Relaxed structures: I4/mmm In(101) on P63/mmc LaSeF(0001)

7 cells of In(101) on 4 of LaSeF(0001), with [12-1] along [11-20]; the film is strained by −3.9% and −4.5% in the plane and +6.5% along its normal. The learned potential PET-MAD placed the film on the substrate, for up to three pairs of terminations. DFT then relaxed up to 6 Å on each side of the interface, with the rest of the substrate held and the rest of the film rigid, and the same atoms of each slab alone.

The interface (F20In35La20Se20), relaxed in r2SCAN+rVV10:
95
Lattice="-8.4107 0 0 4.2054 -7.2839 0 0 0 48" pbc="T T F"
Se -4.077 -7.21 7.111
Se -6.18 -3.568 7.111
F -0.27 -5.011 8.397
F -2.372 -1.369 8.397
La 2.196 -6.018 8.697
La 0.093 -2.376 8.697
F -4.106 -4.803 9.035
F -6.209 -1.161 9.035
La -2.202 -6.13 9.14
La -4.305 -2.488 9.14
Se 0.065 -7.244 10.972
Se 2.031 -3.683 11.007
Se -2.038 -3.602 10.972
Se -0.072 -0.041 11.007
F -2.103 -6.07 13.039
F 2.103 -6.07 13.039
La -4.205 -4.856 13.039
La 0 -4.856 13.039
F -4.205 -2.428 13.039
F 0 -2.428 13.039
La -6.308 -1.214 13.039
La -2.103 -1.214 13.039
Se -2.103 -3.642 15.088
Se 2.103 -3.642 15.088
Se -4.205 0 15.088
Se 0 0 15.088
La -2.103 -6.07 17.136
La 2.103 -6.07 17.136
F -4.205 -4.856 17.136
F 0 -4.856 17.136
La -4.205 -2.428 17.136
La 0 -2.428 17.136
F -6.308 -1.214 17.136
F -2.103 -1.214 17.136
Se -2.103 -3.642 19.184
Se 2.103 -3.642 19.184
Se -4.205 0 19.184
Se 0 0 19.184
F -2.103 -6.07 21.232
F 2.103 -6.07 21.232
La -4.205 -4.856 21.232
La 0 -4.856 21.232
F -4.205 -2.428 21.232
F 0 -2.428 21.232
La -6.308 -1.214 21.232
La -2.103 -1.214 21.232
Se -4.182 -7.253 23.3
Se -0.02 -7.281 23.281
Se -2.133 -3.673 23.286
Se -6.285 -3.644 23.289
La -0.023 -2.433 25.246
La 2.078 -6.108 25.276
La -4.173 -2.415 25.347
F -2.076 -1.198 25.284
La -2.081 -6.051 25.398
F 0.083 -4.818 25.354
F -6.319 -1.266 25.42
F -4.341 -4.858 25.56
Se -2.102 -3.616 27.243
Se -4.163 -0.007 27.274
In 0.013 -0.259 27.915
In 1.49 -3.094 28.428
In 1.873 -6.079 29.178
In -3.469 -4.997 29.291
In -5.812 -0.046 29.548
In -1.466 -2.042 29.73
In -4.578 -2.555 30.348
In -0.366 -4.611 30.767
In 0.273 -0.704 32.168
In 2.027 -6.122 32.289
In -3.302 -4.916 32.473
In -6.459 -3.166 32.508
In -0.951 -7.127 32.607
In -2.725 -1.905 32.591
In -2.826 -6.853 35.229
In 0.178 -5.812 35.229
In -5.229 -4.772 35.229
In -2.225 -3.731 35.229
In 0.779 -2.691 35.229
In -4.628 -1.65 35.229
In -1.624 -0.609 35.229
In -4.642 -6.525 38.056
In -1.639 -5.485 38.056
In 1.365 -4.444 38.056
In -4.042 -3.404 38.056
In -1.038 -2.363 38.056
In -6.445 -1.323 38.056
In -3.441 -0.282 38.056
In -1.049 -7.22 40.882
In 1.954 -6.179 40.882
In -3.452 -5.139 40.882
In -0.449 -4.098 40.882
In -5.856 -3.058 40.882
In -2.852 -2.017 40.882
In 0.152 -0.977 40.882

The strained slab of I4/mmm In(101) alone (In35), relaxed in r2SCAN+rVV10:
35
Lattice="-8.4107 0 0 4.2054 -7.2839 0 0 0 25.6" pbc="T T F"
In 0.622 -7.245 7.231
In -4.785 -6.204 7.231
In -1.781 -5.163 7.231
In 1.223 -4.123 7.231
In -4.184 -3.082 7.231
In -1.18 -2.042 7.231
In -6.587 -1.001 7.231
In -1.09 -6.912 10.004
In 1.914 -5.871 10.004
In -3.493 -4.831 10.004
In -0.489 -3.79 10.004
In -5.896 -2.749 10.004
In -2.892 -1.709 10.004
In 0.112 -0.668 10.004
In -2.834 -6.74 12.799
In 0.169 -5.7 12.799
In -5.237 -4.659 12.799
In -2.234 -3.619 12.799
In 0.77 -2.578 12.799
In -4.637 -1.537 12.799
In -1.633 -0.497 12.799
In -4.651 -6.413 15.627
In -1.647 -5.372 15.627
In 1.357 -4.332 15.627
In -4.05 -3.291 15.627
In -1.046 -2.251 15.627
In -6.453 -1.21 15.627
In -3.449 -0.169 15.627
In -1.058 -7.107 18.453
In 1.946 -6.067 18.453
In -3.461 -5.026 18.453
In -0.457 -3.986 18.453
In -5.864 -2.945 18.453
In -2.86 -1.904 18.453
In 0.144 -0.864 18.453

The interface (F20In35La20Se20), relaxed in r2SCAN+rVV10:
95
Lattice="-8.4107 0 0 4.2054 -7.2839 0 0 0 50.4" pbc="T T F"
F -3.636 -4.532 7.521
F -5.739 -0.89 7.521
La -2.314 -6.198 8.63
La -4.417 -2.556 8.63
Se -2.137 -3.663 10.228
Se -4.24 -0.021 10.228
Se 2.102 -3.642 10.305
Se -0.001 0 10.305
F -2.073 -6.056 12.337
F 2.086 -6.084 12.301
La -4.209 -4.862 12.32
La 0.014 -4.853 12.299
F -4.175 -2.413 12.337
F -0.017 -2.442 12.301
La -6.312 -1.221 12.32
La -2.089 -1.211 12.299
Se -2.103 -3.642 14.368
Se 2.103 -3.642 14.368
Se -4.205 0 14.368
Se 0 0 14.368
La -2.103 -6.07 16.416
La 2.103 -6.07 16.416
F -4.205 -4.856 16.416
F 0 -4.856 16.416
La -4.205 -2.428 16.416
La 0 -2.428 16.416
F -6.308 -1.214 16.416
F -2.103 -1.214 16.416
Se -2.103 -3.642 18.465
Se 2.103 -3.642 18.465
Se -4.205 0 18.465
Se 0 0 18.465
F -2.103 -6.07 20.513
F 2.103 -6.07 20.513
La -4.205 -4.856 20.513
La 0 -4.856 20.513
F -4.205 -2.428 20.513
F 0 -2.428 20.513
La -6.308 -1.214 20.513
La -2.103 -1.214 20.513
Se -2.103 -3.642 22.561
Se 2.103 -3.642 22.561
Se -4.205 0 22.561
Se 0 0 22.561
La -2.094 -6.056 24.569
La 2.092 -6.052 24.608
F -4.208 -4.862 24.627
F -0.008 -4.849 24.633
La -4.202 -2.417 24.633
La 0.001 -2.433 24.612
F -6.321 -1.195 24.633
F -2.08 -1.198 24.614
Se -4.204 -7.256 26.656
Se 0.055 -7.282 26.67
Se -6.321 -3.615 26.702
Se -2.121 -3.61 26.686
In -2.13 -1.267 28.234
La -4.178 -4.767 28.526
La -6.191 -1.105 28.471
F -4.349 -2.476 28.994
F -2.449 -6.179 29.104
In 2.354 -6.923 30.72
In 1.447 -3.951 31.002
In -7.645 -0.979 31.625
In -1.347 -4.826 31.678
In -4.602 -0.414 31.674
In -4.033 -3.431 31.94
In -1.864 -0.824 33.57
In 0.655 -2.848 34.068
In -2.931 -6.771 34.208
In -5.472 -5.042 34.179
In 0.05 -5.95 34.35
In -4.834 -1.787 34.425
In -2.327 -3.71 34.518
In -1.308 -6.583 37.104
In 1.696 -5.542 37.104
In -3.711 -4.502 37.104
In -0.707 -3.461 37.104
In -6.114 -2.421 37.104
In -3.11 -1.38 37.104
In -0.106 -0.34 37.104
In 0.471 -6.927 39.932
In -4.936 -5.887 39.932
In -1.932 -4.846 39.932
In 1.072 -3.805 39.932
In -4.335 -2.765 39.932
In -1.332 -1.724 39.932
In -6.738 -0.684 39.932
In 2.267 -7.264 42.758
In -3.14 -6.224 42.758
In -0.136 -5.183 42.758
In -5.543 -4.143 42.758
In -2.54 -3.102 42.758
In 0.464 -2.062 42.758
In -4.943 -1.021 42.758
